Relaxed structures from a DFT study of AlBr3 adsorbed on Al/Sc-terminated Al3Sc(111)

They can include metastable forms and reference structures, such as a clean host or a free molecule. Learned potentials proposed many of the starting structures, and made any amorphous part.

A slab (Al49Br3Sc16), relaxed in rev-vdW-DF2 with the first 32 atoms held:
68
Lattice="11.5808 0 0 -5.7904 10.0292 0 0 0 25" pbc="T T F"
Sc 0 0 6
Al 2.895 0 6
Sc 5.79 0 6
Al 8.686 0 6
Al -1.448 2.507 6
Al 1.448 2.507 6
Al 4.343 2.507 6
Al 7.238 2.507 6
Sc -2.895 5.015 6
Al 0 5.015 6
Sc 2.895 5.015 6
Al 5.79 5.015 6
Al -4.343 7.522 6
Al -1.448 7.522 6
Al 1.448 7.522 6
Al 4.343 7.522 6
Al 1.448 0.836 8.364
Al 4.343 0.836 8.364
Al 7.238 0.836 8.364
Al 10.133 0.836 8.364
Sc 0 3.343 8.364
Al 2.895 3.343 8.364
Sc 5.79 3.343 8.364
Al 8.686 3.343 8.364
Al -1.448 5.85 8.364
Al 1.448 5.85 8.364
Al 4.343 5.85 8.364
Al 7.238 5.85 8.364
Sc -2.895 8.358 8.364
Al 0 8.358 8.364
Sc 2.895 8.358 8.364
Al 5.79 8.358 8.364
Sc 2.893 1.674 10.706
Sc 8.682 1.678 10.708
Sc -0.002 6.675 10.69
Al 2.918 6.68 10.75
Sc 5.787 6.691 10.693
Al -0.001 1.727 10.777
Al 5.788 1.69 10.844
Al -1.467 4.165 10.76
Al 1.46 4.163 10.762
Al 4.36 4.171 10.829
Al 7.213 4.17 10.834
Al -2.922 6.686 10.751
Al -4.307 9.181 10.771
Al -1.449 9.217 10.767
Al 1.444 9.222 10.761
Al 4.299 9.181 10.778
Al -0.005 4.909 13.002
Al -1.555 7.623 12.982
Al 1.555 7.632 12.978
Sc 0 0.021 13.051
Al 2.847 0.011 13.239
Al 8.722 0.014 13.247
Sc -2.856 5.071 13.239
Sc 2.853 5.072 13.246
Al -4.364 7.583 13.202
Al 4.373 7.573 13.212
Al -1.435 2.521 13.259
Al 1.441 2.51 13.264
Al 7.233 2.545 13.279
Al 4.346 2.555 13.27
Al 5.783 5.028 13.265
Sc 0.002 9.992 13.318
Al 0.008 7.479 15.184
Br -1.846 6.038 15.92
Br 1.867 6.042 15.915
Br 0.003 9.607 16.247

A slab (Al49Br3Sc16), relaxed in rev-vdW-DF2 with the first 32 atoms held:
68
Lattice="11.5808 0 0 -5.7904 10.0292 0 0 0 25" pbc="T T F"
Sc 0 0 6
Al 2.895 0 6
Sc 5.79 0 6
Al 8.686 0 6
Al -1.448 2.507 6
Al 1.448 2.507 6
Al 4.343 2.507 6
Al 7.238 2.507 6
Sc -2.895 5.015 6
Al 0 5.015 6
Sc 2.895 5.015 6
Al 5.79 5.015 6
Al -4.343 7.522 6
Al -1.448 7.522 6
Al 1.448 7.522 6
Al 4.343 7.522 6
Al 1.448 0.836 8.364
Al 4.343 0.836 8.364
Al 7.238 0.836 8.364
Al 10.133 0.836 8.364
Sc 0 3.343 8.364
Al 2.895 3.343 8.364
Sc 5.79 3.343 8.364
Al 8.686 3.343 8.364
Al -1.448 5.85 8.364
Al 1.448 5.85 8.364
Al 4.343 5.85 8.364
Al 7.238 5.85 8.364
Sc -2.895 8.358 8.364
Al 0 8.358 8.364
Sc 2.895 8.358 8.364
Al 5.79 8.358 8.364
Sc 2.9 1.674 10.709
Sc 8.694 1.681 10.722
Al 7.236 4.166 10.742
Al -2.886 6.701 10.742
Sc -0.012 6.689 10.701
Sc 5.775 6.678 10.723
Al 4.346 9.22 10.742
Al 0.014 1.687 10.809
Al 5.794 1.724 10.778
Al -1.407 4.164 10.77
Al 1.437 4.174 10.814
Al 4.348 4.167 10.774
Al 2.871 6.699 10.762
Al -4.337 9.191 10.81
Al -1.488 9.179 10.778
Al 1.475 9.184 10.765
Al 4.274 7.634 13.012
Sc 5.784 0.016 13.057
Al 5.886 4.941 13.095
Sc -2.866 5.023 13.075
Al -4.29 7.519 13.134
Al 4.375 2.532 13.239
Al -1.406 2.58 13.209
Sc 2.957 5.071 13.197
Al -1.452 7.547 13.246
Al 1.426 7.574 13.187
Al -2.873 10.027 13.234
Al 2.837 10.005 13.189
Al 1.465 2.549 13.251
Al 7.253 2.513 13.295
Al 0.023 5.022 13.257
Sc 5.784 10.022 13.27
Al 6.067 7.756 15.431
Br 4.122 6.117 15.649
Br 5.376 9.979 16.053
Br 7.495 6.972 17.053

A slab (Al49Br3Sc16), relaxed in rev-vdW-DF2 with the first 32 atoms held:
68
Lattice="11.5808 0 0 -5.7904 10.0292 0 0 0 25" pbc="T T F"
Sc 0 0 6
Al 2.895 0 6
Sc 5.79 0 6
Al 8.686 0 6
Al -1.448 2.507 6
Al 1.448 2.507 6
Al 4.343 2.507 6
Al 7.238 2.507 6
Sc -2.895 5.015 6
Al 0 5.015 6
Sc 2.895 5.015 6
Al 5.79 5.015 6
Al -4.343 7.522 6
Al -1.448 7.522 6
Al 1.448 7.522 6
Al 4.343 7.522 6
Al 1.448 0.836 8.364
Al 4.343 0.836 8.364
Al 7.238 0.836 8.364
Al 10.133 0.836 8.364
Sc 0 3.343 8.364
Al 2.895 3.343 8.364
Sc 5.79 3.343 8.364
Al 8.686 3.343 8.364
Al -1.448 5.85 8.364
Al 1.448 5.85 8.364
Al 4.343 5.85 8.364
Al 7.238 5.85 8.364
Sc -2.895 8.358 8.364
Al 0 8.358 8.364
Sc 2.895 8.358 8.364
Al 5.79 8.358 8.364
Sc 2.908 1.664 10.675
Sc 8.662 1.662 10.677
Sc -0.004 6.711 10.677
Sc 5.785 6.689 10.713
Al -0.003 1.676 10.755
Al 5.786 1.721 10.775
Al -1.453 4.182 10.754
Al 1.442 4.179 10.755
Al 4.357 4.185 10.819
Al 7.212 4.181 10.828
Al -2.91 6.707 10.828
Al 2.904 6.705 10.82
Al -4.341 9.178 10.819
Al -1.493 9.173 10.775
Al 1.481 9.174 10.767
Al 4.331 9.176 10.82
Al 1.488 2.484 12.978
Al 10.096 2.494 12.97
Al -0.007 5.053 12.97
Sc 5.787 0.002 13.059
Al 4.386 2.503 13.207
Al 7.191 2.493 13.219
Al -1.459 7.57 13.219
Al 1.459 7.573 13.208
Al -2.869 9.994 13.207
Al 2.856 9.993 13.208
Sc -0.001 0.069 13.328
Sc -2.839 4.982 13.341
Sc 2.835 4.981 13.327
Al 5.78 4.997 13.272
Al -4.333 7.54 13.272
Al 4.33 7.529 13.282
Al 0.012 3.336 15.085
Br -0.009 1.087 16.068
Br -1.945 4.465 16.056
Br 1.95 4.476 16.068

A slab (Al49Br3Sc16), relaxed in rev-vdW-DF2 with the first 32 atoms held:
68
Lattice="11.5808 0 0 -5.7904 10.0292 0 0 0 25" pbc="T T F"
Sc 0 0 6
Al 2.895 0 6
Sc 5.79 0 6
Al 8.686 0 6
Al -1.448 2.507 6
Al 1.448 2.507 6
Al 4.343 2.507 6
Al 7.238 2.507 6
Sc -2.895 5.015 6
Al 0 5.015 6
Sc 2.895 5.015 6
Al 5.79 5.015 6
Al -4.343 7.522 6
Al -1.448 7.522 6
Al 1.448 7.522 6
Al 4.343 7.522 6
Al 1.448 0.836 8.364
Al 4.343 0.836 8.364
Al 7.238 0.836 8.364
Al 10.133 0.836 8.364
Sc 0 3.343 8.364
Al 2.895 3.343 8.364
Sc 5.79 3.343 8.364
Al 8.686 3.343 8.364
Al -1.448 5.85 8.364
Al 1.448 5.85 8.364
Al 4.343 5.85 8.364
Al 7.238 5.85 8.364
Sc -2.895 8.358 8.364
Al 0 8.358 8.364
Sc 2.895 8.358 8.364
Al 5.79 8.358 8.364
Sc 2.889 1.671 10.709
Sc 8.68 1.672 10.693
Al 7.256 4.163 10.749
Sc -0.003 6.686 10.707
Sc 5.799 6.695 10.695
Al 4.328 9.217 10.75
Al -0.004 1.698 10.832
Al 5.78 1.716 10.778
Al -1.431 4.168 10.828
Al 1.431 4.172 10.842
Al 4.317 4.168 10.761
Al -2.875 6.683 10.761
Al 2.874 6.677 10.766
Al -4.34 9.217 10.759
Al -1.496 9.167 10.777
Al 1.476 9.169 10.771
Al 5.75 4.865 12.977
Al -4.249 7.578 13.002
Al 4.198 7.565 12.986
Sc -0.017 10.018 13.05
Al 4.35 2.468 13.248
Al 7.21 2.455 13.212
Sc 8.616 5.021 13.245
Al 1.415 7.558 13.241
Al 2.832 10.018 13.203
Sc 5.763 9.968 13.232
Al 1.413 2.493 13.278
Al 10.119 2.506 13.265
Al -0.039 4.987 13.27
Sc 2.928 5.031 13.313
Al -1.452 7.525 13.266
Al -2.9 10.012 13.259
Al 5.112 6.26 15.187
Br 7.285 5.374 15.921
Br 5.442 8.591 15.904
Br 3.261 5.216 16.251

A slab (Al49Br3Sc16), relaxed in rev-vdW-DF2 with the first 32 atoms held:
68
Lattice="11.5808 0 0 -5.7904 10.0292 0 0 0 25" pbc="T T F"
Sc 0 0 6
Al 2.895 0 6
Sc 5.79 0 6
Al 8.686 0 6
Al -1.448 2.507 6
Al 1.448 2.507 6
Al 4.343 2.507 6
Al 7.238 2.507 6
Sc -2.895 5.015 6
Al 0 5.015 6
Sc 2.895 5.015 6
Al 5.79 5.015 6
Al -4.343 7.522 6
Al -1.448 7.522 6
Al 1.448 7.522 6
Al 4.343 7.522 6
Al 1.448 0.836 8.364
Al 4.343 0.836 8.364
Al 7.238 0.836 8.364
Al 10.133 0.836 8.364
Sc 0 3.343 8.364
Al 2.895 3.343 8.364
Sc 5.79 3.343 8.364
Al 8.686 3.343 8.364
Al -1.448 5.85 8.364
Al 1.448 5.85 8.364
Al 4.343 5.85 8.364
Al 7.238 5.85 8.364
Sc -2.895 8.358 8.364
Al 0 8.358 8.364
Sc 2.895 8.358 8.364
Al 5.79 8.358 8.364
Al 0.023 1.665 10.749
Sc 2.892 1.676 10.693
Al 5.763 1.672 10.75
Sc 8.683 1.66 10.695
Sc -0.003 6.692 10.709
Sc 5.789 6.689 10.707
Al -1.451 4.207 10.761
Al 1.404 4.166 10.778
Al 4.378 4.167 10.771
Al 7.236 4.202 10.766
Al -2.898 6.705 10.842
Al 2.894 6.741 10.777
Al -4.325 9.185 10.827
Al -1.473 9.184 10.832
Al 1.429 9.179 10.759
Al 4.355 9.178 10.761
Al -1.339 2.618 12.979
Al 7.13 2.611 12.985
Al 2.891 9.921 13.003
Sc 2.896 5.036 13.051
Sc 5.829 0.055 13.234
Sc 11.54 0.057 13.243
Al 1.478 2.558 13.212
Al 4.321 2.568 13.203
Al 0.037 5.029 13.248
Al 5.743 5.025 13.241
Al 2.889 0.013 13.265
Sc 8.688 4.979 13.312
Al 1.459 7.535 13.259
Al 4.337 7.525 13.265
Al -4.339 7.57 13.269
Al -1.453 7.56 13.278
Al 8.702 2.478 15.188
Br 6.85 1.03 15.912
Br 10.557 1.034 15.915
Br 8.693 4.602 16.251
